Relaxed structures: Au(001) on V2C(110) (ζ-Fe2N structure)

The metal film is strained to fit the substrate, and the learned potential PET-MAD placed it. DFT then relaxed the substrate's upper half and the film's two nearest planes, with the rest of the film rigid.

The substrate's slab alone (24 C and 48 V atoms), relaxed in r2SCAN+rVV10:
72
Lattice="-7.2856 4.994 0 -7.2856 -4.994 0 0 0 28.9041" pbc="T T F"
V -6.988 -4.635 5.5
V -6.988 0.359 5.5
V -10.632 2.138 5.5
V -3.346 2.138 5.5
C -6.268 -1.317 5.989
C -9.911 -1.181 5.989
C -2.626 -1.181 5.989
C -6.268 3.677 5.989
V -8.106 -2.036 6.362
V -11.749 -0.463 6.363
V -4.463 -0.463 6.363
V -8.106 2.958 6.362
C -7.427 -3.745 7.144
V -5.611 -2.884 7.074
V -9.254 0.386 7.074
V -1.969 0.386 7.074
C -11.069 1.248 7.144
C -7.427 1.249 7.144
C -3.784 1.248 7.144
V -5.611 2.11 7.074
V -10.301 -2.076 7.968
V -13.944 -0.422 7.967
V -6.658 -0.422 7.967
V -10.301 2.918 7.968
V -7.798 -2.879 8.883
V -11.441 0.382 8.883
V -4.155 0.382 8.883
V -7.798 2.115 8.883
V -5.213 -2.118 9.702
V -8.856 -0.379 9.702
V -1.571 -0.379 9.702
V -5.213 2.876 9.702
C -10.691 -1.249 9.756
C -7.049 -1.249 9.756
C -3.406 -1.249 9.756
C -7.048 3.746 9.756
C -8.194 -3.757 10.649
C -8.194 1.237 10.649
C -11.836 1.259 10.649
C -4.551 1.259 10.649
V -10.016 -2.874 10.708
V -13.659 0.377 10.708
V -6.373 0.377 10.708
V -10.016 2.12 10.708
V -7.437 -2.12 11.519
V -11.079 -0.377 11.519
V -3.794 -0.377 11.519
V -7.437 2.874 11.519
V -4.935 -2.915 12.439
V -8.578 0.417 12.439
V -1.292 0.417 12.439
V -4.935 2.079 12.439
V -9.626 -2.11 13.331
C -7.809 -1.252 13.258
C -11.452 -1.245 13.259
C -4.167 -1.245 13.259
V -13.269 -0.387 13.331
V -5.983 -0.387 13.331
V -9.626 2.884 13.331
C -7.809 3.742 13.258
V -7.123 -2.96 14.038
V -10.766 0.462 14.039
V -3.481 0.462 14.039
V -7.123 2.034 14.038
C -8.961 -3.678 14.415
C -12.604 1.181 14.415
C -5.319 1.181 14.415
C -8.961 1.316 14.415
V -4.598 -2.139 14.904
V -8.24 -0.359 14.903
V -0.954 -0.359 14.903
V -4.598 2.856 14.904

The strained film alone (36 Au atoms), relaxed in r2SCAN+rVV10:
36
Lattice="-7.2856 4.994 0 -7.2856 -4.994 0 0 0 28.9041" pbc="T T F"
Au -8.116 -2.935 17.012
Au -4.068 -2.38 17.012
Au -10.544 -1.27 17.012
Au -6.497 -0.716 17.012
Au -2.449 -0.161 17.012
Au -12.973 0.394 17.012
Au -8.925 0.949 17.012
Au -4.878 1.504 17.012
Au -7.306 3.169 17.012
Au -6.09 -2.657 19.112
Au -8.519 -0.992 19.112
Au -4.471 -0.437 19.112
Au -0.424 0.118 19.112
Au -10.947 0.673 19.112
Au -6.9 1.227 19.112
Au -2.852 1.782 19.112
Au -9.328 2.892 19.112
Au -5.281 3.447 19.112
Au -8.109 -2.93 21.226
Au -4.062 -2.375 21.226
Au -10.538 -1.265 21.226
Au -6.49 -0.71 21.226
Au -2.443 -0.155 21.226
Au -12.966 0.399 21.226
Au -8.919 0.954 21.226
Au -4.871 1.509 21.226
Au -7.3 3.174 21.226
Au -6.086 -2.652 23.276
Au -8.514 -0.988 23.276
Au -4.466 -0.433 23.276
Au -0.419 0.122 23.276
Au -10.943 0.677 23.276
Au -6.895 1.232 23.276
Au -2.847 1.787 23.276
Au -9.323 2.896 23.276
Au -5.276 3.451 23.276
